Relaxed structures: P42/mnm GeO2(100) on C2/m Sc2Si2O7(010)

5 cells of GeO2(100) on 2 of Sc2Si2O7(010), with [012] along [101]; the film is strained by −1.2% and −4.8% in the plane and +3.4% along its normal. The learned potential PET-MAD placed the film on the substrate, for up to three pairs of terminations. DFT then relaxed up to 6 Å on each side of the interface, with the rest of the substrate held and the rest of the film rigid, and the same atoms of each slab alone.

The interface (40 Ge, 150 O, 20 Sc and 20 Si atoms), relaxed in r2SCAN+rVV10:
230
Lattice="3.2479 6.3531 0 -6.1141 6.3531 0 0 0 53.76" pbc="T T F"
O 0.714 1.758 6.972
O -2.15 4.596 6.969
O -0.719 8.111 6.972
O -3.583 10.949 6.969
Sc -0.717 3.176 7.053
Sc -2.15 9.529 7.053
O -3.774 6.353 8.16
O 0.907 6.353 8.16
Si -2.99 4.953 8.298
Si 1.691 4.953 8.298
Si -4.556 7.753 8.298
Si 0.125 7.753 8.298
O -1.839 2.424 8.499
O 0.405 3.931 8.5
O -3.272 8.777 8.499
O -1.029 10.284 8.5
O 0.653 1.441 9.672
O -2.086 4.913 9.672
O -0.78 7.794 9.672
O -3.519 11.266 9.672
Sc -0.717 3.177 10.079
Sc -2.15 9.531 10.079
Sc 0 0.001 11.009
Sc -1.433 6.354 11.009
O -1.366 1.674 11.325
O -0.069 4.68 11.326
O -2.799 8.027 11.325
O -1.502 11.034 11.326
O -3.057 3.177 12.652
O 1.624 3.177 12.652
Si -3.807 4.601 12.652
Si 0.874 4.601 12.652
O -2.588 5.679 12.652
O 2.093 5.679 12.652
O -4.959 7.027 12.652
O -0.278 7.027 12.652
Si -3.74 8.105 12.652
Si 0.941 8.105 12.652
O -1.378 1.675 13.992
O -0.055 4.678 13.992
O -2.812 8.028 13.992
O -1.488 11.031 13.992
Sc 0 0 14.272
Sc -1.433 6.353 14.272
Sc -0.717 3.177 15.281
Sc -2.15 9.53 15.281
O 0.662 1.502 15.56
O -2.095 4.851 15.56
O -0.771 7.855 15.56
O -3.528 11.204 15.56
O -1.872 2.503 16.9
O 0.439 3.85 16.9
Si -3.024 4.929 16.9
Si 1.657 4.929 16.9
O -3.774 6.353 16.9
O 0.907 6.353 16.9
Si -4.523 7.778 16.9
Si 0.158 7.778 16.9
O -3.305 8.856 16.9
O -0.994 10.203 16.9
O 0.662 1.502 18.241
O -2.095 4.851 18.241
O -0.771 7.855 18.241
O -3.528 11.204 18.241
Sc -0.717 3.177 18.52
Sc -2.15 9.53 18.52
Sc 0 0 19.529
Sc -1.433 6.353 19.529
O -1.378 1.675 19.808
O -0.055 4.678 19.808
O -2.812 8.028 19.808
O -1.488 11.031 19.808
O -3.057 3.177 21.148
O 1.624 3.177 21.148
Si -3.807 4.601 21.148
Si 0.874 4.601 21.148
O -2.588 5.679 21.148
O 2.093 5.679 21.148
O -4.959 7.027 21.148
O -0.278 7.027 21.148
Si -3.74 8.105 21.148
Si 0.941 8.105 21.148
O -1.358 1.687 22.473
O -0.082 4.677 22.474
O -2.79 8.018 22.472
O -1.488 11.036 22.479
Sc -0.001 0.003 22.791
Sc -1.434 6.351 22.797
Sc -0.742 3.197 23.743
Sc -2.11 9.506 23.715
O 0.568 1.516 24.143
O -0.625 7.752 24.066
O -3.457 11.161 24.065
O -2.183 5.006 24.178
O -3.251 8.605 25.247
O 0.396 4.102 25.283
O -1.017 10.144 25.343
O -1.831 2.56 25.389
Si 0.269 7.715 25.449
Si 1.819 4.932 25.47
Si -3.141 4.982 25.519
Si -4.652 7.778 25.515
O 1.28 6.45 25.565
O -4.119 6.265 25.674
O -0.682 7.817 26.739
O 0.7 1.969 26.848
Sc -0.707 3.455 26.786
Sc -2.133 9.237 26.754
O -3.455 10.793 26.751
O -2.28 4.776 26.876
O -2.752 8.341 28.822
O 1.574 5.641 28.881
O -0.311 9.531 28.859
O -0.813 4.208 28.96
O -5.168 6.723 28.999
Ge -2.456 4.29 29.75
Ge 0.088 5.543 29.839
Ge 2.617 6.753 29.824
Ge -4.266 8.053 29.776
Ge -1.755 9.425 29.937
O 0.156 2.068 30.523
O -1.657 5.894 30.46
O -4.159 4.614 30.633
O 0.884 7.164 30.572
O -3.458 9.701 30.611
O -1.995 3.304 31.277
O 0.525 4.579 31.337
O -3.763 7.117 31.302
O -1.262 8.354 31.308
O -3.076 12.184 31.352
Ge -0.317 3.074 32.056
Ge 2.204 4.34 32.117
Ge -4.633 5.63 32.098
Ge -2.106 6.877 32.078
Ge 0.429 8.159 32.072
O -1.172 1.637 32.885
O 1.327 2.897 32.899
O -2.969 5.451 32.89
O -0.453 6.708 32.876
O -2.251 10.53 32.916
O -0.819 4.169 33.547
O -2.612 7.983 33.547
O -0.087 9.251 33.543
O 1.704 5.443 33.564
O -5.13 6.713 33.555
Ge -2.468 4.342 34.359
Ge 0.054 5.613 34.359
Ge 2.576 6.884 34.359
Ge -4.264 8.154 34.359
Ge -1.742 9.425 34.359
O 0.206 1.962 35.185
O -4.112 4.504 35.185
O -1.59 5.774 35.185
O 0.932 7.045 35.185
O -3.386 9.586 35.185
O -1.952 3.234 35.809
O 0.57 4.504 35.809
O -3.748 7.046 35.809
O -1.227 8.316 35.809
O -3.022 12.128 35.809
Ge -0.308 3.072 36.634
Ge 2.214 4.342 36.634
Ge -4.626 5.613 36.634
Ge -2.104 6.884 36.634
Ge 0.418 8.154 36.634
O -1.186 1.642 37.46
O 1.336 2.912 37.46
O -2.983 5.454 37.46
O -0.461 6.724 37.46
O -2.257 10.536 37.46
O -0.824 4.183 38.083
O 1.698 5.454 38.083
O -5.141 6.725 38.083
O -2.619 7.995 38.083
O -0.097 9.266 38.083
Ge -2.468 4.342 38.908
Ge 0.054 5.613 38.908
Ge 2.576 6.884 38.908
Ge -4.264 8.154 38.908
Ge -1.742 9.425 38.908
O 0.206 1.962 39.735
O -4.112 4.504 39.735
O -1.59 5.774 39.735
O 0.932 7.045 39.735
O -3.386 9.586 39.735
O -1.952 3.234 40.358
O 0.57 4.504 40.358
O -3.748 7.046 40.358
O -1.227 8.316 40.358
O -3.022 12.128 40.358
Ge -0.308 3.072 41.183
Ge 2.214 4.342 41.183
Ge -4.626 5.613 41.183
Ge -2.104 6.884 41.183
Ge 0.418 8.154 41.183
O -1.181 1.633 41.995
O 1.341 2.904 41.995
O -2.977 5.445 41.995
O -0.455 6.716 41.995
O -2.251 10.528 41.995
O -0.818 4.18 42.649
O 1.704 5.45 42.649
O -5.136 6.721 42.649
O -2.614 7.992 42.649
O -0.092 9.262 42.649
Ge -2.469 4.343 43.458
Ge 0.053 5.614 43.458
Ge 2.575 6.885 43.458
Ge -4.266 8.155 43.458
Ge -1.743 9.426 43.458
O 0.168 2.027 44.23
O -4.15 4.568 44.23
O -1.628 5.839 44.23
O 0.894 7.109 44.23
O -3.424 9.65 44.23
O -2.012 3.357 44.977
O 0.51 4.628 44.977
O -3.809 7.169 44.977
O -1.286 8.44 44.977
O -3.083 12.252 44.977
Ge -0.294 3.003 45.717
Ge -4.612 5.544 45.717
Ge -2.09 6.814 45.717
Ge 0.432 8.085 45.717
Ge -3.886 10.626 45.717
O -1.31 1.866 46.685
O 1.212 3.136 46.685
O -3.106 5.678 46.685
O -0.584 6.948 46.685
O -2.38 10.76 46.685

The strained slab of P42/mnm GeO2(100) alone (40 Ge and 80 O atoms), relaxed in r2SCAN+rVV10:
120
Lattice="3.2479 6.3531 0 -6.1141 6.3531 0 0 0 32" pbc="T T F"
O -0.925 4.387 7.097
O 1.595 5.659 7.096
O -5.243 6.928 7.098
O -2.722 8.198 7.097
O -0.197 9.469 7.098
Ge -2.435 4.261 8.059
Ge 0.087 5.531 8.058
Ge 2.609 6.8 8.059
Ge -4.231 8.074 8.058
Ge -1.71 9.345 8.056
O 0.164 2.075 8.802
O -4.153 4.62 8.799
O -1.629 5.889 8.801
O 0.892 7.158 8.799
O -3.427 9.701 8.8
O -1.971 3.287 9.545
O 0.548 4.56 9.546
O -3.771 7.102 9.546
O -1.248 8.371 9.542
O -3.043 12.183 9.547
Ge -0.292 3.065 10.317
Ge -4.61 5.606 10.316
Ge -2.089 6.878 10.315
Ge 0.432 8.147 10.314
Ge -3.885 10.688 10.316
O -1.166 1.629 11.126
O 1.36 2.897 11.126
O -2.959 5.442 11.127
O -0.438 6.71 11.126
O -2.234 10.524 11.128
O -0.799 4.162 11.783
O 1.721 5.434 11.78
O -5.118 6.705 11.779
O -2.597 7.976 11.781
O -0.076 9.247 11.779
Ge -2.452 4.335 12.588
Ge 0.07 5.605 12.588
Ge 2.592 6.876 12.588
Ge -4.248 8.147 12.588
Ge -1.726 9.417 12.588
O 0.222 1.955 13.414
O -4.096 4.496 13.414
O -1.574 5.767 13.414
O 0.948 7.037 13.414
O -3.37 9.579 13.414
O -1.937 3.226 14.038
O 0.585 4.497 14.038
O -3.733 7.038 14.038
O -1.211 8.309 14.038
O -3.007 12.121 14.038
Ge -0.292 3.064 14.863
Ge -4.61 5.606 14.863
Ge -2.088 6.876 14.863
Ge 0.434 8.147 14.863
Ge -3.884 10.688 14.863
O -1.171 1.634 15.689
O 1.351 2.905 15.689
O -2.967 5.446 15.689
O -0.445 6.717 15.689
O -2.241 10.529 15.689
O -0.808 4.176 16.311
O 1.714 5.446 16.311
O -5.126 6.717 16.311
O -2.604 7.988 16.311
O -0.082 9.258 16.311
Ge -2.452 4.335 17.137
Ge 0.07 5.605 17.137
Ge 2.592 6.876 17.137
Ge -4.248 8.147 17.137
Ge -1.726 9.417 17.137
O 0.222 1.955 17.963
O -4.096 4.496 17.963
O -1.574 5.767 17.963
O 0.948 7.037 17.963
O -3.37 9.579 17.963
O -1.937 3.226 18.587
O 0.585 4.497 18.587
O -3.733 7.038 18.587
O -1.211 8.309 18.587
O -3.007 12.121 18.587
Ge -0.292 3.064 19.412
Ge -4.61 5.606 19.412
Ge -2.088 6.876 19.412
Ge 0.434 8.147 19.412
Ge -3.884 10.688 19.412
O -1.165 1.626 20.224
O 1.357 2.896 20.224
O -2.961 5.438 20.224
O -0.439 6.708 20.224
O -2.235 10.52 20.224
O -0.802 4.172 20.878
O 1.72 5.443 20.878
O -5.12 6.713 20.878
O -2.598 7.984 20.878
O -0.076 9.255 20.878
Ge -2.454 4.336 21.687
Ge 0.069 5.607 21.687
Ge 2.591 6.877 21.687
Ge -4.25 8.148 21.687
Ge -1.728 9.418 21.687
O 0.184 2.019 22.459
O -4.134 4.56 22.459
O -1.612 5.831 22.459
O 0.91 7.102 22.459
O -3.408 9.643 22.459
O -1.996 3.349 23.206
O 0.525 4.62 23.206
O -3.793 7.161 23.206
O -1.271 8.432 23.206
O -3.067 12.244 23.206
Ge -0.278 2.995 23.945
Ge -4.596 5.536 23.945
Ge -2.074 6.807 23.945
Ge 0.448 8.078 23.945
Ge -3.87 10.619 23.945
O -1.294 1.858 24.914
O 1.228 3.129 24.914
O -3.09 5.67 24.914
O -0.568 6.941 24.914
O -2.364 10.753 24.914
